Relaxed structures: P63mc AlN(10-10) on C2/c GdNbO4(110)

4 cells of AlN(10-10) on 2 of GdNbO4(110), with [0001] along [001]; the film is strained by +3.1% and −2.0% in the plane and −0.1% along its normal. The learned potential PET-MAD placed the film on the substrate, for up to three pairs of terminations. DFT then relaxed up to 6 Å on each side of the interface, with the rest of the substrate held and the rest of the film rigid, and the same atoms of each slab alone.

The interface (56 Al, 16 Gd, 56 N, 16 Nb and 64 O atoms), relaxed in r2SCAN+rVV10:
208
Lattice="5.095 0 0 0.3977 12.2277 0 0 0 50.4" pbc="T T F"
O 1.645 6.082 6.947
O 4.391 12.196 6.947
Gd 0.195 4.344 7.414
Gd 2.942 10.458 7.414
O 1.021 2.259 7.524
O 3.767 8.373 7.524
O 3.651 2.837 7.858
O 1.302 8.951 7.858
Nb 4.958 0.909 8.194
Nb 2.61 7.023 8.194
O 3.957 5.699 8.524
O 1.608 11.812 8.524
O 1.31 4.39 9.199
O 4.056 10.504 9.199
Nb 2.514 2.932 9.369
Nb 5.26 9.046 9.369
O 3.851 1.056 9.784
O 1.502 7.17 9.784
O 1.349 1.692 10.241
O 4.095 7.806 10.241
O 3.699 3.663 10.594
Gd 5.001 5.662 10.641
O 1.35 9.777 10.594
Gd 2.653 11.775 10.641
Gd 4.831 2.081 11.843
Gd 2.482 8.195 11.843
O 1.038 4.053 11.878
O 3.785 10.166 11.878
O 3.419 6.012 12.275
O 1.07 12.125 12.275
O 3.22 0.532 12.581
O 0.871 6.646 12.581
Nb 2.268 4.708 13.089
Nb 5.014 10.822 13.089
O 3.462 3.314 13.35
O 1.113 9.428 13.35
O 0.876 2.101 13.847
O 3.622 8.215 13.847
Nb 2.069 0.708 14.108
Nb 4.816 6.822 14.108
O 1.117 4.883 14.616
O 3.864 10.997 14.616
O 3.665 5.518 14.922
O 1.316 11.632 14.922
O 3.263 1.371 15.361
Gd 4.617 3.333 15.374
O 0.914 7.485 15.361
Gd 2.268 9.447 15.374
O 0.677 1.738 16.62
Gd 2.069 5.891 16.607
O 3.423 7.852 16.62
Gd 4.816 12.005 16.607
O 3.021 3.706 17.058
O 0.672 9.82 17.058
O 0.474 4.34 17.364
O 3.22 10.454 17.364
Nb 1.87 2.402 17.872
Nb 4.617 8.516 17.872
O 3.064 1.009 18.134
O 0.715 7.122 18.134
O 3.224 5.909 18.63
O 0.876 12.023 18.63
Nb 4.418 4.516 18.892
Nb 2.069 10.63 18.892
O 0.72 2.577 19.399
O 3.466 8.691 19.399
O 3.267 3.212 19.705
O 0.918 9.326 19.705
O 3.284 11.285 20.103
Gd 4.219 1.013 20.19
Gd 1.869 7.172 20.16
O 0.449 5.164 20.252
O 3.033 5.503 21.219
Gd 1.763 3.555 21.394
Gd 4.366 9.698 21.387
O 2.448 1.353 21.578
O 0.527 11.73 21.686
O 5.299 7.473 21.801
O 2.533 8.467 22.087
O 0.159 2.067 22.435
Nb 4.418 5.93 22.398
Nb 1.469 0.256 22.769
O 2.935 10.994 22.829
O 0.78 4.894 22.977
O 3.376 3.826 23.272
O 5.163 9.446 23.5
O 3.394 6.641 23.744
Nb 1.557 8.328 23.692
O 3.172 1.065 24.12
Nb 4.374 2.449 24.061
O 0.692 0.143 24.671
Gd 2.323 5.017 24.833
Gd 4.04 11.006 24.77
O 1.014 6.881 24.895
O 0.909 3.099 24.957
O 2.067 9.436 25.104
N 3.766 3.322 26.465
Al 0.608 0.274 26.577
N 3.865 6.334 26.647
Al 0.577 6.553 26.646
N 3.849 0.198 26.701
Al 0.543 3.288 26.68
Al 1.04 9.471 26.701
N 4.279 9.512 26.669
N 1.334 4.889 27.34
Al 3.173 1.77 27.404
Al 3.424 7.948 27.418
N 1.262 1.782 27.484
Al 3.297 4.852 27.537
N 1.511 7.918 27.545
N 1.699 11.009 27.515
Al 3.608 10.971 27.632
N 3.824 1.811 29.242
Al 0.753 4.88 29.25
Al 0.646 1.795 29.274
N 3.933 4.833 29.289
Al 0.861 7.941 29.301
N 4.045 7.916 29.27
Al 0.994 10.995 29.3
N 4.184 10.969 29.382
N 1.256 0.285 30.195
Al 3.172 0.303 30.189
N 1.335 3.336 30.154
Al 3.256 3.322 30.182
N 1.442 6.375 30.172
Al 3.366 6.407 30.169
N 1.563 9.447 30.196
Al 3.476 9.438 30.198
Al 0.618 0.284 31.968
N 3.796 0.272 31.963
Al 0.717 3.341 31.968
N 3.895 3.329 31.963
Al 0.817 6.398 31.968
N 3.995 6.386 31.963
N 4.094 9.443 31.963
Al 0.916 9.455 31.968
N 1.298 1.801 32.872
Al 3.215 1.812 32.867
N 1.398 4.858 32.872
Al 3.315 4.869 32.867
N 1.497 7.915 32.872
Al 3.414 7.926 32.867
N 1.597 10.972 32.872
Al 3.514 10.983 32.867
N 3.846 1.8 34.647
N 3.945 4.857 34.647
N 4.045 7.914 34.647
N 4.144 10.971 34.647
Al 0.668 1.812 34.653
Al 0.767 4.869 34.653
Al 0.867 7.926 34.653
Al 0.966 10.983 34.653
N 1.249 0.273 35.556
Al 3.165 0.283 35.551
N 1.348 3.33 35.556
Al 3.265 3.34 35.551
N 1.448 6.386 35.556
Al 3.364 6.397 35.551
N 1.547 9.443 35.556
Al 3.464 9.454 35.551
Al 0.618 0.284 37.336
N 3.796 0.272 37.331
Al 0.717 3.341 37.336
N 3.895 3.329 37.331
Al 0.817 6.398 37.336
N 3.995 6.386 37.331
N 4.094 9.443 37.331
Al 0.916 9.455 37.336
N 1.298 1.801 38.24
Al 3.215 1.812 38.235
N 1.398 4.858 38.24
Al 3.315 4.869 38.235
N 1.497 7.915 38.24
Al 3.414 7.926 38.235
N 1.597 10.972 38.24
Al 3.514 10.983 38.235
Al 0.682 1.812 40.027
N 3.854 1.799 40.02
Al 0.781 4.869 40.027
N 3.953 4.856 40.02
Al 0.881 7.926 40.027
N 4.053 7.913 40.02
Al 0.98 10.983 40.027
N 4.152 10.97 40.02
N 1.25 0.272 40.913
Al 3.15 0.284 40.876
N 1.35 3.329 40.913
Al 3.25 3.341 40.876
N 1.449 6.386 40.913
Al 3.349 6.397 40.876
N 1.549 9.443 40.913
Al 3.449 9.454 40.876
N 3.829 0.264 42.721
N 3.928 3.321 42.721
N 4.028 6.378 42.721
N 4.127 9.434 42.721
Al 0.653 0.284 42.779
Al 0.753 3.341 42.779
Al 0.852 6.398 42.779
Al 0.952 9.454 42.779
Al 3.085 1.812 43.347
Al 3.185 4.869 43.347
Al 3.284 7.926 43.347
Al 3.384 10.982 43.347
N 1.335 1.797 43.538
N 1.435 4.854 43.538
N 1.534 7.911 43.538
N 1.633 10.968 43.538

The strained slab of P63mc AlN(10-10) alone (56 Al and 56 N atoms), relaxed in r2SCAN+rVV10:
112
Lattice="5.095 0 0 0.3977 12.2277 0 0 0 30.24" pbc="T T F"
N 3.831 0.268 6.669
N 3.931 3.325 6.67
N 4.03 6.382 6.669
N 4.13 9.439 6.669
Al 0.485 0.282 6.868
Al 0.584 3.339 6.868
Al 0.684 6.396 6.868
Al 0.783 9.453 6.868
Al 3.251 1.813 7.431
Al 3.35 4.87 7.431
Al 3.45 7.926 7.431
Al 3.549 10.983 7.431
N 1.329 1.791 7.501
N 1.428 4.848 7.501
N 1.528 7.905 7.501
N 1.627 10.962 7.501
Al 0.655 1.81 9.335
N 3.847 1.799 9.301
Al 0.754 4.867 9.335
N 3.946 4.855 9.301
Al 0.853 7.924 9.335
N 4.045 7.912 9.301
Al 0.953 10.981 9.335
N 4.145 10.97 9.301
N 1.253 0.268 10.201
Al 3.179 0.283 10.186
N 1.352 3.326 10.201
Al 3.278 3.339 10.186
N 1.452 6.383 10.201
Al 3.377 6.396 10.186
N 1.551 9.439 10.201
Al 3.477 9.453 10.186
Al 0.617 0.282 11.987
N 3.795 0.27 11.982
Al 0.717 3.339 11.987
N 3.895 3.327 11.982
Al 0.816 6.396 11.987
N 3.994 6.384 11.982
N 4.094 9.441 11.982
Al 0.916 9.453 11.987
N 1.298 1.799 12.89
Al 3.214 1.81 12.885
N 1.397 4.856 12.89
Al 3.314 4.867 12.885
N 1.496 7.913 12.89
Al 3.413 7.924 12.885
N 1.596 10.97 12.89
Al 3.513 10.981 12.885
Al 0.667 1.81 14.671
N 3.845 1.798 14.666
Al 0.766 4.867 14.671
N 3.944 4.855 14.666
Al 0.866 7.924 14.671
N 4.044 7.912 14.666
Al 0.965 10.981 14.671
N 4.143 10.969 14.666
N 1.248 0.271 15.574
Al 3.165 0.281 15.569
N 1.347 3.328 15.574
Al 3.264 3.338 15.569
N 1.447 6.385 15.574
Al 3.364 6.395 15.569
N 1.546 9.441 15.574
Al 3.463 9.452 15.569
N 3.795 0.27 17.349
N 3.895 3.327 17.349
N 3.994 6.384 17.349
N 4.094 9.441 17.349
Al 0.617 0.282 17.355
Al 0.717 3.339 17.355
Al 0.816 6.396 17.355
Al 0.916 9.453 17.355
N 1.298 1.799 18.258
Al 3.214 1.81 18.253
N 1.397 4.856 18.258
Al 3.314 4.867 18.253
N 1.496 7.913 18.258
Al 3.413 7.924 18.253
N 1.596 10.97 18.258
Al 3.513 10.981 18.253
Al 0.681 1.81 20.045
N 3.853 1.797 20.038
Al 0.78 4.867 20.045
N 3.952 4.854 20.038
Al 0.88 7.924 20.045
N 4.052 7.911 20.038
Al 0.979 10.981 20.045
N 4.151 10.968 20.038
N 1.249 0.27 20.931
Al 3.15 0.282 20.895
N 1.349 3.327 20.931
Al 3.249 3.338 20.895
N 1.448 6.384 20.931
Al 3.348 6.395 20.895
N 1.548 9.441 20.931
Al 3.448 9.452 20.895
N 3.828 0.262 22.739
N 3.927 3.319 22.739
N 4.027 6.376 22.739
N 4.126 9.432 22.739
Al 0.652 0.282 22.797
Al 0.752 3.339 22.797
Al 0.851 6.396 22.797
Al 0.951 9.453 22.797
Al 3.085 1.81 23.365
Al 3.184 4.867 23.365
Al 3.283 7.924 23.365
Al 3.383 10.98 23.365
N 1.334 1.795 23.556
N 1.434 4.852 23.556
N 1.533 7.909 23.556
N 1.633 10.966 23.556
